Relaxed structures: Fddd Sc2S3(001) on I-42d CuGaS2(110)

1 cell of Sc2S3(001) on 1 of CuGaS2(110), with [110] along [1-11]; the film is strained by +1.6% and +0.8% in the plane and −0.5% along its normal. The learned potential PET-MAD placed the film on the substrate, for up to three pairs of terminations. DFT then relaxed up to 6 Å on each side of the interface, with the rest of the substrate held and the rest of the film rigid, and the same atoms of each slab alone.

The interface (12 Cu, 12 Ga, 48 S and 16 Sc atoms), relaxed in r2SCAN+rVV10:
88
Lattice="6.4373 0 0 -2.0646 6.0972 0 0 0 56" pbc="T T F"
S 3.248 2.337 6.537
S -1.048 5.406 6.861
Ga 2.928 0.373 7.382
Cu 5.068 3.237 7.39
Cu 2.353 2.87 8.558
S 2.195 5.25 8.736
Ga 4.312 6.092 8.734
S 0.088 2.283 8.769
S 3.263 2.287 10.603
Ga -1.013 3.061 10.613
S -1.018 5.346 10.62
Cu 1.143 6.093 10.598
Cu 0 0 12.489
S 0.029 2.285 12.491
Ga 2.186 3.049 12.489
S 2.218 5.337 12.487
Ga 3.219 0 14.365
S 3.25 2.288 14.366
Cu -1.032 3.049 14.365
S -1.003 5.334 14.363
Ga 0 0 16.24
S 0.031 2.288 16.239
Cu 2.186 3.049 16.24
S 2.216 5.334 16.242
Cu 3.219 0 18.116
S 3.248 2.285 18.114
Ga -1.032 3.049 18.116
S -1.001 5.337 18.118
Cu 0 0 19.992
S 0.029 2.285 19.994
Ga 2.186 3.049 19.992
S 2.218 5.337 19.99
Ga 3.219 0 21.868
S 3.25 2.288 21.869
Cu -1.032 3.049 21.868
S -1.003 5.334 21.866
S 0.015 2.271 23.748
Cu 2.17 3.043 23.745
S 2.219 5.332 23.743
Ga 4.37 6.086 23.73
S -0.917 5.29 25.546
Cu 3.268 0.051 25.622
Ga 5.367 3.007 25.622
S 3.193 2.323 25.664
Cu -2.032 6.016 27.311
S 0.019 2.263 27.495
Ga 2.152 3.188 27.536
S 2.183 5.431 27.523
Sc 5.141 0.82 29.448
S 3.094 2.39 29.468
S -1.266 5.46 29.481
Sc 1.869 0.865 31.192
S -0.272 2.364 31.228
Sc 4.133 3.988 31.264
S 2.026 5.508 31.26
S 3.014 2.347 32.979
S -1.261 5.549 33.026
Sc 5.12 0.916 33.069
Sc 1.917 0.921 34.867
S -0.208 2.36 34.932
S 1.974 5.577 34.934
Sc 0.88 3.968 36.64
S 2.966 2.383 36.705
S -1.199 5.56 36.706
Sc 5.134 0.921 36.769
Sc 1.918 0.92 38.542
S -0.127 2.474 38.476
S 1.895 5.46 38.475
S 2.927 2.412 40.422
Sc 0.882 3.967 40.355
S -1.158 5.525 40.422
Sc 4.1 3.97 42.127
S -0.167 2.512 42.194
S 1.934 5.432 42.191
Sc 1.913 0.919 42.258
S 3.007 2.528 43.963
Sc 0.884 3.969 44.03
S -1.241 5.407 43.964
Sc 4.103 3.966 45.775
S -0.225 2.529 45.901
S 1.994 5.408 45.9
S 3.037 2.455 47.624
S -1.269 5.481 47.621
Sc 5.133 0.917 47.713
Sc 0.884 3.967 47.755
Sc 4.104 3.967 49.212
S -0.367 2.532 49.469
S 2.135 5.402 49.471

The strained slab of Fddd Sc2S3(001) alone (24 S and 16 Sc atoms), relaxed in r2SCAN+rVV10:
40
Lattice="6.4373 0 0 -2.0646 6.0972 0 0 0 33.6" pbc="T T F"
S 3.168 2.349 6.78
S -1.399 5.577 6.777
Sc 5.135 0.916 7.037
Sc 1.915 0.914 8.491
Sc 4.103 3.964 8.538
S -0.236 2.428 8.627
S 2.005 5.499 8.625
S 3.027 2.354 10.349
S -1.258 5.573 10.347
Sc 5.134 0.913 10.474
Sc 1.917 0.917 12.219
S -0.208 2.356 12.283
S 1.974 5.573 12.286
Sc 0.881 3.964 13.991
Sc 5.134 0.917 14.12
S 2.966 2.379 14.056
S -1.198 5.556 14.058
S -0.126 2.47 15.828
S 1.895 5.455 15.827
Sc 1.919 0.916 15.893
Sc 0.882 3.963 17.706
S 2.927 2.408 17.773
S -1.158 5.521 17.773
S -0.167 2.508 19.546
Sc 4.1 3.966 19.478
S 1.934 5.428 19.543
Sc 1.913 0.915 19.609
S 3.007 2.524 21.315
S -1.241 5.404 21.316
Sc 0.885 3.965 21.382
Sc 4.103 3.962 23.126
S -0.225 2.525 23.253
S 1.994 5.404 23.251
S 3.037 2.451 24.976
S -1.269 5.478 24.973
Sc 5.134 0.913 25.064
Sc 0.884 3.963 25.107
Sc 4.104 3.963 26.563
S -0.367 2.528 26.82
S 2.135 5.398 26.823
